Relaxed structures: Fm-3m Pt(100) on P4/mmm MnGa(001)

1 cell of Pt(100) on 1 of MnGa(001), with [01-1] along [100]; the film is strained by −0.6% and −0.6% in the plane and +1.1% along its normal. The learned potential PET-MAD placed the film on the substrate, for up to three pairs of terminations. DFT then relaxed up to 6 Å on each side of the interface, with the rest of the substrate held and the rest of the film rigid, and the same atoms of each slab alone.

The interface (Ga4Mn4Pt6), relaxed in r2SCAN+rVV10:
14
Lattice="2.7659 0 0 0 2.7659 0 0 0 38.4" pbc="T T F"
Ga 1.383 1.383 6.97
Mn 0 0 8.791
Ga 1.383 1.383 10.612
Mn 0 0 12.433
Ga 1.383 1.383 14.253
Mn 0 2.766 16.054
Ga 1.383 1.382 17.867
Mn 0 2.764 19.761
Pt 1.383 1.38 21.565
Pt 2.766 2.761 23.6
Pt 1.383 1.376 25.576
Pt 2.766 2.759 27.538
Pt 1.383 1.375 29.518
Pt 0.001 2.76 31.448

The strained slab of Fm-3m Pt(100) alone (Pt6), relaxed in r2SCAN+rVV10:
6
Lattice="2.7659 0 0 0 2.7659 0 0 0 23.04" pbc="T T F"
Pt 1.384 1.371 6.624
Pt 0.002 2.754 8.57
Pt 1.385 1.371 10.538
Pt 0.002 2.753 12.505
Pt 1.385 1.369 14.485
Pt 0.003 2.755 16.416
